Relaxed structures from a DFT study of these cases:
- tricarbonyl(trimethylenemethane)ruthenium adsorbed on a full inhibitor layer of butylphosphonic acid (bound by BuPO3H2 → PC4H10O3* + ½ H2; 5.4 per nm²) on bare Cu(111)
- the reaction Ru(tmm)(CO)3 → Ru(tmm)(CO)2* + CO* (Ru(tmm)(CO)3 = tricarbonyl(trimethylenemethane)ruthenium) at a full inhibitor layer of butylphosphonic acid (bound by BuPO3H2 → PC4H10O3* + ½ H2; 5.4 per nm²) on bare Cu(111)
- the reaction Ru(tmm)(CO)3 → Ru(CO)3* + tmm* (Ru(tmm)(CO)3 = tricarbonyl(trimethylenemethane)ruthenium) at a full inhibitor layer of butylphosphonic acid (bound by BuPO3H2 → PC4H10O3* + ½ H2; 5.4 per nm²) on bare Cu(111)
- the reaction [C4H10O3P]* + Ru(tmm)(CO)3 → [C4H10O3P]Ru(tmm)(CO)2* + CO (Ru(tmm)(CO)3 = tricarbonyl(trimethylenemethane)ruthenium) at a full inhibitor layer of butylphosphonic acid (bound by BuPO3H2 → PC4H10O3* + ½ H2; 5.4 per nm²) on bare Cu(111)
- tricarbonyl(trimethylenemethane)ruthenium adsorbed on a full inhibitor layer of butylphosphonic acid (bound by BuPO3H2 → PC4H10O3* + ½ H2; 5.4 per nm²), less one molecule per cell, on bare Cu(111)
- the reaction [C4H10O3P]* + Ru(tmm)(CO)3 → [C4H10O3P]Ru(tmm)(CO)2* + CO (Ru(tmm)(CO)3 = tricarbonyl(trimethylenemethane)ruthenium) at a full inhibitor layer of butylphosphonic acid (bound by BuPO3H2 → PC4H10O3* + ½ H2; 5.4 per nm²), less one molecule per cell, on bare Cu(111)

They can include metastable forms and reference structures, such as a clean host or a free molecule. Learned potentials proposed many of the starting structures, and made any amorphous part.

A slab (C35Cu108H76O24P7Ru), relaxed in r2SCAN+rVV10 with the first 54 atoms held:
251
Lattice="13.0813 0 0 -6.5407 11.3288 0 0 0 32.5" pbc="T T F"
Cu 2.907 0 6
Cu 7.267 0 6
Cu 11.628 0 6
Cu 0.727 1.259 6
Cu 5.087 1.259 6
Cu 9.448 1.259 6
Cu -1.454 2.518 6
Cu 2.907 2.518 6
Cu 7.267 2.518 6
Cu 0.727 3.776 6
Cu 5.087 3.776 6
Cu 9.448 3.776 6
Cu -1.454 5.035 6
Cu 2.907 5.035 6
Cu 7.267 5.035 6
Cu -3.634 6.294 6
Cu 0.727 6.294 6
Cu 5.087 6.294 6
Cu -1.454 7.553 6
Cu 2.907 7.553 6
Cu 7.267 7.553 6
Cu -3.634 8.811 6
Cu 0.727 8.811 6
Cu 5.087 8.811 6
Cu -5.814 10.07 6
Cu -1.453 10.07 6
Cu 2.907 10.07 6
Cu 1.454 0 8.056
Cu 5.814 0 8.056
Cu 10.174 0 8.056
Cu -0.727 1.259 8.056
Cu 3.634 1.259 8.056
Cu 7.994 1.259 8.056
Cu 1.454 2.518 8.056
Cu 5.814 2.518 8.056
Cu 10.174 2.518 8.056
Cu -0.727 3.776 8.056
Cu 3.634 3.776 8.056
Cu 7.994 3.776 8.056
Cu -2.907 5.035 8.056
Cu 1.454 5.035 8.056
Cu 5.814 5.035 8.056
Cu -0.727 6.294 8.056
Cu 3.634 6.294 8.056
Cu 7.994 6.294 8.056
Cu -2.907 7.553 8.056
Cu 1.454 7.553 8.056
Cu 5.814 7.553 8.056
Cu -5.087 8.811 8.056
Cu -0.727 8.811 8.056
Cu 3.634 8.811 8.056
Cu -2.907 10.07 8.056
Cu 1.454 10.07 8.056
Cu 5.814 10.07 8.056
Cu 4.345 0.004 10.091
Cu 2.177 1.238 10.143
Cu 6.535 1.236 10.096
Cu 10.899 1.227 10.095
Cu 0 2.506 10.084
Cu 4.338 2.506 10.083
Cu 8.737 2.489 10.123
Cu 2.164 3.752 10.123
Cu 6.541 3.762 10.092
Cu 10.897 3.77 10.112
Cu 0.005 5.04 10.107
Cu 4.352 5.022 10.109
Cu 8.72 4.992 10.092
Cu -2.179 6.278 10.138
Cu 2.16 6.294 10.102
Cu 6.522 6.263 10.096
Cu -0.028 7.542 10.106
Cu 4.37 7.526 10.116
Cu 8.709 7.519 10.065
Cu -2.184 8.796 10.08
Cu 2.191 8.816 10.102
Cu 6.514 8.808 10.128
Cu -4.378 10.053 10.109
Cu -0.019 10.072 10.096
Cu 4.356 10.059 10.142
Cu 2.159 11.31 10.114
Cu 6.542 11.3 10.104
Cu 0.749 1.246 12.109
Cu 5.066 1.248 12.087
Cu 9.457 1.214 12.142
Cu 7.297 2.493 12.082
Cu 11.618 2.489 12.066
Cu 0.713 3.767 12.12
Cu 5.077 3.764 12.081
Cu 2.885 5.037 12.098
Cu 7.259 4.987 12.115
Cu 9.448 6.245 12.081
Cu 7.242 7.526 12.059
Cu 2.895 7.561 12.103
Cu -3.666 8.739 12.051
Cu 0.722 8.837 12.071
Cu -1.467 10.072 12.075
Cu 5.121 11.304 12.136
Cu 2.882 2.509 12.194
Cu 9.478 3.693 12.198
Cu -1.45 5.012 12.153
Cu 5.074 6.235 12.185
Cu 0.737 6.377 12.152
Cu -1.47 7.56 12.189
Cu 5.07 8.785 12.19
Cu 7.292 9.992 12.203
Cu 2.89 10.056 12.177
Cu -3.642 11.287 12.155
Cu 0.677 11.31 12.178
O -0.386 0.933 13.816
O 5.55 2.424 13.758
O 8.231 5.91 13.768
O 9.64 0.089 13.928
O -0.196 4.175 13.914
O -2.544 10.482 13.902
O 0.517 6.628 14.145
O -2.333 7.964 14.067
O 4.36 8.578 14.098
O 5.101 6.145 14.234
O 0.598 11.238 14.245
O 9.357 3.695 14.28
O -5.778 10.054 14.286
O 3.105 2.463 14.392
H 2.333 3.873 14.711
P 0.561 5.233 14.728
O 2.098 4.834 14.809
P 8.96 5.067 14.827
H -2.629 6.691 14.808
P -2.23 9.301 14.822
P 0.298 0.061 14.875
P 8.476 0.244 14.913
P 4.554 2.635 14.902
H 4.858 4.871 14.947
H -0.234 10.171 14.923
H 2.1 1.395 14.998
H 8.837 2.448 14.969
P 4.974 7.488 14.963
H 6.763 8.742 14.973
O -2.849 5.835 15.315
O -0.8 9.487 15.426
O 8.464 1.683 15.528
O 4.753 4.04 15.541
O 6.396 7.944 15.472
O 1.485 0.83 15.555
H 4.979 10.396 15.836
H 4.696 0.528 15.948
H -4.239 8.718 15.886
H 7.095 4.227 15.995
H 1.927 9.491 16.023
H 3.114 6.658 16.115
C -3.327 9.208 16.238
C 5.73 11.082 16.24
C 4.857 1.553 16.288
C 7.932 4.874 16.274
H -1.251 3.482 16.376
C -0.005 5.229 16.427
C 3.986 7.236 16.441
C 2.122 10.518 16.352
H 11.761 0.698 16.463
H 5.922 1.65 16.524
H -0.856 5.905 16.505
H 7.513 5.864 16.484
H -3.609 10.231 16.51
H 0.43 3.124 16.725
H 3.17 10.576 16.65
H 3.622 8.218 16.753
C -0.377 3.838 16.934
H 0.809 5.66 17.017
H -2.381 7.475 17.133
H 2.925 1.801 17.228
H 9.148 3.366 17.237
H 6.951 9.598 17.225
H 5.118 5.591 17.276
H 0.185 10.723 17.292
C -2.744 8.461 17.44
C 3.982 1.89 17.499
C 8.67 4.318 17.491
C 6.403 10.506 17.487
C 1.236 10.887 17.546
C 4.69 6.541 17.607
H 7.892 0.624 17.773
H 4.145 2.935 17.787
H 9.47 5.009 17.778
H -1.873 9 17.825
H -5.937 11.219 17.864
H 5.525 7.162 17.953
H 8.442 7.73 18.133
H 4.684 9.438 18.199
H 11.102 2.121 18.43
H 6.898 3.462 18.352
C -0.669 3.841 18.429
H 2.898 5.663 18.395
H -2.371 11.267 18.385
C -3.786 8.289 18.539
H 1.565 9.001 18.512
H -1.456 4.575 18.641
C 5.396 10.176 18.583
C 4.269 0.986 18.691
C 7.727 4.109 18.67
H -0.288 1.739 18.759
C 3.732 6.273 18.763
H -4.177 9.274 18.822
C 1.595 10.062 18.777
H 4.81 11.071 18.817
C -1.079 2.47 18.943
H 7.274 5.069 18.941
H 5.313 1.113 18.997
H 0.224 4.191 18.96
O 0.075 7.085 19.036
H 3.293 7.221 19.101
H 2.628 10.28 19.065
H -2.84 6.597 19.516
H 2.298 1.108 19.584
H 8.836 2.518 19.639
H 4.842 4.618 19.613
H 6.594 8.717 19.651
H -0.358 10.044 19.728
C -3.24 7.583 19.771
C 3.343 1.271 19.865
C 8.422 3.501 19.879
C 4.407 5.569 19.932
C 6.042 9.639 19.852
H -1.29 2.47 20.015
C 0.673 10.329 19.958
C 0.239 6.875 20.148
H 7.211 0.061 20.223
H 3.437 2.31 20.194
H 9.25 4.134 20.211
H -2.429 8.159 20.223
H 5.212 6.18 20.348
H 6.75 10.361 20.268
H -4.013 7.444 20.531
H 5.296 9.42 20.618
H 3.564 0.628 20.72
H 7.737 3.38 20.72
H 3.697 5.362 20.735
H 0.986 9.77 20.842
H 0.958 3.905 20.994
H -1.421 4.524 21.224
C 1.145 4.401 21.939
Ru 0.434 6.534 22.017
C -1.183 4.992 22.172
C 2.143 7.374 22.203
O 3.171 7.868 22.312
H 2.128 4.25 22.368
C -0.614 8.032 22.573
C 0.047 4.651 22.818
H -2.026 5.3 22.778
O -1.26 8.908 22.925
C 0.364 5.433 23.972
H 1.333 5.304 24.438
H -0.44 5.754 24.623

A slab (C35Cu108H76O24P7Ru), relaxed in r2SCAN+rVV10 with the first 54 atoms held:
251
Lattice="13.0813 0 0 -6.5407 11.3288 0 0 0 32.5" pbc="T T F"
Cu 2.907 0 6
Cu 7.267 0 6
Cu 11.628 0 6
Cu 0.727 1.259 6
Cu 5.087 1.259 6
Cu 9.448 1.259 6
Cu -1.454 2.518 6
Cu 2.907 2.518 6
Cu 7.267 2.518 6
Cu 0.727 3.776 6
Cu 5.087 3.776 6
Cu 9.448 3.776 6
Cu -1.454 5.035 6
Cu 2.907 5.035 6
Cu 7.267 5.035 6
Cu -3.634 6.294 6
Cu 0.727 6.294 6
Cu 5.087 6.294 6
Cu -1.454 7.553 6
Cu 2.907 7.553 6
Cu 7.267 7.553 6
Cu -3.634 8.811 6
Cu 0.727 8.811 6
Cu 5.087 8.811 6
Cu -5.814 10.07 6
Cu -1.453 10.07 6
Cu 2.907 10.07 6
Cu 1.454 0 8.056
Cu 5.814 0 8.056
Cu 10.174 0 8.056
Cu -0.727 1.259 8.056
Cu 3.634 1.259 8.056
Cu 7.994 1.259 8.056
Cu 1.454 2.518 8.056
Cu 5.814 2.518 8.056
Cu 10.174 2.518 8.056
Cu -0.727 3.776 8.056
Cu 3.634 3.776 8.056
Cu 7.994 3.776 8.056
Cu -2.907 5.035 8.056
Cu 1.454 5.035 8.056
Cu 5.814 5.035 8.056
Cu -0.727 6.294 8.056
Cu 3.634 6.294 8.056
Cu 7.994 6.294 8.056
Cu -2.907 7.553 8.056
Cu 1.454 7.553 8.056
Cu 5.814 7.553 8.056
Cu -5.087 8.811 8.056
Cu -0.727 8.811 8.056
Cu 3.634 8.811 8.056
Cu -2.907 10.07 8.056
Cu 1.454 10.07 8.056
Cu 5.814 10.07 8.056
Cu 4.344 0.005 10.091
Cu 2.178 1.236 10.146
Cu 6.534 1.236 10.096
Cu 10.9 1.228 10.095
Cu -0.001 2.506 10.083
Cu 4.336 2.507 10.084
Cu 8.737 2.49 10.124
Cu 2.163 3.751 10.123
Cu 6.539 3.763 10.091
Cu 10.896 3.77 10.115
Cu 0.003 5.039 10.108
Cu 4.351 5.023 10.109
Cu 8.719 4.992 10.089
Cu -2.178 6.278 10.138
Cu 2.157 6.294 10.101
Cu 6.521 6.264 10.096
Cu -0.028 7.542 10.107
Cu 4.37 7.528 10.116
Cu 8.709 7.521 10.067
Cu -2.186 8.796 10.081
Cu 2.19 8.817 10.1
Cu 6.514 8.808 10.131
Cu -4.377 10.051 10.117
Cu -0.017 10.073 10.094
Cu 4.356 10.06 10.142
Cu 2.159 11.311 10.114
Cu 6.542 11.299 10.104
Cu 0.75 1.246 12.108
Cu 9.456 1.218 12.141
Cu 5.066 1.253 12.088
Cu 7.296 2.495 12.082
Cu 11.617 2.49 12.068
Cu 0.712 3.769 12.119
Cu 5.074 3.767 12.083
Cu 2.881 5.039 12.096
Cu 7.255 4.986 12.11
Cu 9.449 6.241 12.075
Cu 7.241 7.526 12.062
Cu 2.89 7.562 12.098
Cu -3.662 8.734 12.063
Cu 0.721 8.839 12.071
Cu -1.464 10.076 12.07
Cu 5.121 11.304 12.134
Cu 2.879 2.512 12.196
Cu 9.475 3.695 12.203
Cu -1.453 5.014 12.157
Cu 5.069 6.239 12.186
Cu 0.734 6.379 12.159
Cu -1.467 7.563 12.19
Cu 5.067 8.786 12.193
Cu 7.293 9.992 12.207
Cu 2.887 10.056 12.175
Cu -3.639 11.286 12.165
Cu 0.676 11.314 12.177
O -0.394 0.938 13.809
O 5.541 2.443 13.761
O 8.209 5.919 13.756
O 9.637 0.09 13.919
O -0.222 4.167 13.909
O -2.561 10.547 13.911
O -2.402 8.023 14.048
O 4.362 8.592 14.104
O 5.103 6.159 14.234
O 0.478 6.62 14.155
O 0.593 11.275 14.245
O 9.345 3.713 14.292
O -5.785 10.062 14.293
O 3.097 2.468 14.395
H 2.306 3.872 14.721
P 0.525 5.224 14.736
O 2.061 4.828 14.831
P 8.939 5.088 14.823
H -2.675 6.73 14.798
P -2.258 9.351 14.815
P 0.285 0.07 14.874
P 8.481 0.248 14.911
P 4.543 2.65 14.904
H 4.847 4.888 14.943
H -0.249 10.194 14.905
H 2.088 1.401 15.003
H 8.849 2.449 14.991
P 4.965 7.498 14.97
H 6.753 8.747 14.992
O -2.874 5.871 15.303
O -0.815 9.503 15.397
O 4.732 4.059 15.539
O 6.382 7.956 15.497
O 1.464 0.845 15.56
O 8.5 1.676 15.552
H 4.967 10.398 15.821
H -4.257 8.788 15.906
H 4.71 0.55 15.965
H 7.074 4.255 15.994
H 1.877 9.478 15.974
H 3.101 6.643 16.092
C -3.335 9.265 16.248
C 5.705 11.093 16.231
C 4.858 1.58 16.297
C 7.907 4.908 16.269
C 2.111 10.488 16.325
H 11.725 0.705 16.442
H -1.319 3.477 16.356
C -0.055 5.211 16.431
C 3.962 7.229 16.434
H 5.921 1.693 16.535
H -0.9 5.895 16.509
H 7.484 5.9 16.463
H -3.603 10.289 16.527
H 3.162 10.501 16.616
H 0.355 3.099 16.717
H 3.581 8.205 16.746
C -0.446 3.82 16.925
H 0.76 5.628 17.031
H -2.399 7.518 17.128
H 2.921 1.819 17.228
H 6.944 9.635 17.235
H 9.108 3.412 17.268
H 5.111 5.599 17.277
H 0.187 10.817 17.262
C -2.748 8.507 17.441
C 3.976 1.917 17.503
C 8.639 4.374 17.499
C 6.369 10.529 17.488
C 1.246 10.86 17.533
C 4.654 6.535 17.608
H 8.001 0.564 17.832
H 4.13 2.964 17.786
H 9.446 5.064 17.77
H -1.867 9.035 17.82
H -5.994 11.258 17.88
H 5.466 7.169 17.983
H 8.438 7.791 18.147
H 4.677 9.404 18.167
H 2.868 5.598 18.338
H 10.998 2.109 18.382
H 6.862 3.552 18.38
C -0.753 3.814 18.417
H 1.336 8.891 18.369
H -2.371 11.3 18.401
C -3.784 8.345 18.547
H -1.529 4.559 18.63
C 5.351 10.17 18.564
C 4.262 1.021 18.702
H -0.404 1.706 18.746
C 7.693 4.203 18.681
C 3.671 6.231 18.735
C 1.503 9.919 18.704
H -4.167 9.333 18.829
H 4.725 11.043 18.78
C -1.19 2.446 18.915
H 7.244 5.173 18.924
H 5.304 1.156 19.016
H 0.141 4.143 18.961
H 2.557 9.984 18.994
O 0.014 6.983 19.095
H 3.193 7.163 19.064
H -2.852 6.647 19.527
H 2.283 1.141 19.576
H 4.811 4.608 19.609
H 8.793 2.636 19.699
H 6.587 8.766 19.66
H -0.433 10.078 19.675
C -3.239 7.638 19.78
C 5.99 9.662 19.848
C 3.325 1.307 19.867
C 8.382 3.627 19.909
C 4.332 5.54 19.92
C 0.625 10.221 19.91
H 11.658 2.444 19.983
H 3.413 2.347 20.194
H 9.21 4.267 20.228
C 0.18 6.769 20.207
H -2.418 8.207 20.223
H 0.753 11.256 20.24
H 6.656 10.415 20.28
H 5.101 6.176 20.368
H -4.009 7.513 20.545
H 5.237 9.41 20.597
H 3.538 0.666 20.725
H 3.603 5.301 20.697
H 7.692 3.532 20.751
H 0.87 9.574 20.755
H 0.908 3.801 21.002
H -1.471 4.409 21.259
C 1.1 4.282 21.953
Ru 0.382 6.41 22.071
C -1.228 4.861 22.213
C 2.087 7.259 22.264
H 2.087 4.129 22.372
O 3.113 7.753 22.371
C -0.667 7.899 22.649
C 0.007 4.514 22.845
H -2.068 5.156 22.829
O -1.322 8.765 23.009
C 0.33 5.279 24.009
H 1.302 5.146 24.467
H -0.471 5.586 24.67

A slab (C35Cu108H76O24P7Ru), relaxed in r2SCAN+rVV10 with the first 54 atoms held:
251
Lattice="13.0813 0 0 -6.5407 11.3288 0 0 0 32.5" pbc="T T F"
Cu 2.907 0 6
Cu 7.267 0 6
Cu 11.628 0 6
Cu 0.727 1.259 6
Cu 5.087 1.259 6
Cu 9.448 1.259 6
Cu -1.454 2.518 6
Cu 2.907 2.518 6
Cu 7.267 2.518 6
Cu 0.727 3.776 6
Cu 5.087 3.776 6
Cu 9.448 3.776 6
Cu -1.454 5.035 6
Cu 2.907 5.035 6
Cu 7.267 5.035 6
Cu -3.634 6.294 6
Cu 0.727 6.294 6
Cu 5.087 6.294 6
Cu -1.454 7.553 6
Cu 2.907 7.553 6
Cu 7.267 7.553 6
Cu -3.634 8.811 6
Cu 0.727 8.811 6
Cu 5.087 8.811 6
Cu -5.814 10.07 6
Cu -1.453 10.07 6
Cu 2.907 10.07 6
Cu 1.454 0 8.056
Cu 5.814 0 8.056
Cu 10.174 0 8.056
Cu -0.727 1.259 8.056
Cu 3.634 1.259 8.056
Cu 7.994 1.259 8.056
Cu 1.454 2.518 8.056
Cu 5.814 2.518 8.056
Cu 10.174 2.518 8.056
Cu -0.727 3.776 8.056
Cu 3.634 3.776 8.056
Cu 7.994 3.776 8.056
Cu -2.907 5.035 8.056
Cu 1.454 5.035 8.056
Cu 5.814 5.035 8.056
Cu -0.727 6.294 8.056
Cu 3.634 6.294 8.056
Cu 7.994 6.294 8.056
Cu -2.907 7.553 8.056
Cu 1.454 7.553 8.056
Cu 5.814 7.553 8.056
Cu -5.087 8.811 8.056
Cu -0.727 8.811 8.056
Cu 3.634 8.811 8.056
Cu -2.907 10.07 8.056
Cu 1.454 10.07 8.056
Cu 5.814 10.07 8.056
Cu 6.528 1.239 10.087
Cu 10.901 1.229 10.111
Cu 2.18 1.25 10.109
Cu -0.008 2.529 10.079
Cu 4.366 2.481 10.086
Cu 8.745 2.483 10.115
Cu 2.17 3.762 10.091
Cu 6.561 3.769 10.086
Cu 10.899 3.754 10.115
Cu 0.016 5.035 10.121
Cu 4.351 5.024 10.069
Cu 8.735 5 10.107
Cu -2.192 6.306 10.134
Cu 2.147 6.329 10.146
Cu 6.531 6.263 10.102
Cu 4.349 7.521 10.116
Cu 8.704 7.534 10.084
Cu -2.199 8.792 10.086
Cu 2.202 8.813 10.134
Cu 6.509 8.81 10.128
Cu 0.006 10.037 10.064
Cu -4.401 10.075 10.096
Cu 4.334 10.055 10.138
Cu -2.194 11.322 10.098
Cu 2.188 11.293 10.074
Cu 6.499 11.302 10.122
Cu -0.028 7.523 10.152
Cu 0.739 1.25 12.029
Cu 5.129 3.739 12.03
Cu 2.905 5.055 12.04
Cu -1.406 10.055 12.04
Cu 0.72 11.284 12.044
Cu 2.905 0.028 12.122
Cu 9.385 1.188 12.107
Cu -1.437 2.503 12.124
Cu 2.949 2.531 12.113
Cu 7.277 2.485 12.078
Cu 0.732 3.774 12.146
Cu -1.464 5.04 12.081
Cu 7.298 4.979 12.149
Cu 9.436 6.285 12.123
Cu 7.232 7.541 12.077
Cu -3.714 8.776 12.05
Cu 0.726 8.816 12.085
Cu 5.065 8.767 12.127
Cu 5.14 1.217 12.204
Cu 9.487 3.688 12.183
Cu 5.115 6.19 12.152
Cu 2.893 7.562 12.197
Cu 7.199 10.049 12.213
Cu 5.017 11.265 12.186
Cu 0.714 6.322 12.281
Cu -1.485 7.578 12.257
O 3.416 11.3 13.609
O -3.342 9.953 13.664
O -0.678 1.26 13.81
O 8.388 5.863 13.904
O 4.073 8.27 13.87
O 3.587 3.251 14.044
O 0.726 3.6 14.149
O 9.623 3.677 14.243
O 5.137 5.993 14.229
O 5.17 1.267 14.326
O 0.381 6.126 14.259
H 0.813 11.318 14.306
O -1.808 8.079 14.366
O 6.959 10.388 14.426
H 1.598 2.166 14.483
O 1.727 1.182 14.594
P 0.276 0.531 14.748
H 5.644 4.552 14.738
H -2.266 6.682 14.821
P 4.911 7.389 14.81
P -2.64 9.268 14.839
P 4.683 2.592 14.884
H 2.89 4.435 14.896
P 9.248 5.029 14.857
H 6.45 9.011 14.877
H 0.273 9.113 14.882
H 9.69 2.376 15.002
O 5.891 3.605 14.983
P 0.804 4.874 14.991
P 9.571 0.116 15.075
O 6.309 8.037 15.098
H 1.991 8.914 15.122
H -1.634 11.212 15.054
O -2.531 5.801 15.248
C 1.31 10.982 15.229
O 2.31 4.998 15.484
C 1.118 9.48 15.467
O 9.746 1.573 15.623
H -4.347 7.856 15.64
O -1.783 10.362 15.576
H 7.396 0.241 16.031
O 3.871 10.557 16.003
C -3.816 8.714 16.063
H 7.666 3.973 16.245
H 3.146 6.802 16.239
H -4.559 9.506 16.154
H -0.839 3.807 16.306
C 8.397 4.765 16.416
C 4.134 7.225 16.412
C -0.1 0.897 16.469
H 3.221 1.666 16.461
C -0.145 4.628 16.514
H -0.4 7.519 16.515
H 11.905 0.848 16.629
H 0.185 1.949 16.575
C 4.06 2.365 16.55
H 7.828 5.681 16.61
H -0.774 5.502 16.658
H 4.006 8.237 16.813
H 3.642 3.328 16.863
H 5.241 5.422 16.886
H 1.244 7.074 16.926
C 0.855 9.192 16.939
H 5.509 0.919 17.238
C 0.433 7.759 17.175
H -4.826 11.283 17.189
H -2.47 7.574 17.313
H 0.075 9.876 17.295
H 9.849 3.497 17.388
C 4.931 6.35 17.381
C -3.195 8.386 17.421
C 0.664 0.051 17.486
H 1.757 9.418 17.53
H 6.793 10.363 17.498
C 5.07 1.863 17.575
C 9.297 4.42 17.603
H 5.895 2.577 17.67
H 1.313 3.487 17.657
H 10.044 5.206 17.747
H 5.85 6.87 17.668
C 0.673 4.37 17.774
H -2.635 9.256 17.786
Cu 3.813 10.423 17.834
H 1.356 5.206 17.931
H 8.294 7.111 18.089
H 0.132 7.57 18.21
H 3.324 5.306 18.338
O 8.235 1.075 18.35
C -4.245 7.989 18.45
H -4.99 8.784 18.536
C 4.125 5.992 18.626
H 7.703 3.494 18.699
H 3.561 0.955 18.781
H 1.09 1.66 18.816
C 8.934 0.376 18.944
C 0.605 0.681 18.873
C 4.396 1.648 18.924
H -0.843 3.335 18.906
C 8.487 4.236 18.882
C -0.206 4.222 19.008
H 3.63 6.894 19.006
H -0.442 0.888 19.121
H -0.891 5.077 19.053
H 7.97 5.17 19.122
H 3.952 2.591 19.265
H 5.491 4.478 19.358
O 5.516 8.757 19.384
C 4.64 9.526 19.357
H 5.767 0.149 19.657
C 4.973 5.368 19.724
H -2.894 6.899 19.746
H -4.267 10.907 19.716
H 9.878 2.877 19.832
C -3.638 7.698 19.813
H 0.696 9.357 19.926
C 5.337 1.101 19.985
H 1.969 8.034 20.03
C -5.288 11.192 19.982
C 9.335 3.796 20.065
H 5.735 6.07 20.073
H 6.166 1.79 20.169
H -3.133 8.583 20.214
H -5.835 10.27 20.183
H 1.302 3.311 20.282
C 0.601 4.15 20.297
H 10.079 4.552 20.327
C 1.634 9.015 20.347
Ru 3.252 10.59 20.289
H 1.189 5.063 20.434
H 8.686 7.39 20.537
H 4.366 5.07 20.583
H 1.299 0.435 20.911
H 4.82 0.93 20.932
C 10.973 0.563 21.039
H 8.725 3.609 20.952
H -0.042 4.027 21.17
H 0.775 11.276 21.475
O 11.613 1.328 21.601
C 2.052 9.522 21.612
H 3.781 8.21 21.721
C 1.705 10.886 21.868
C 3.383 9.176 22.005
H 8.629 0.034 22.761
H 3.791 9.615 22.907
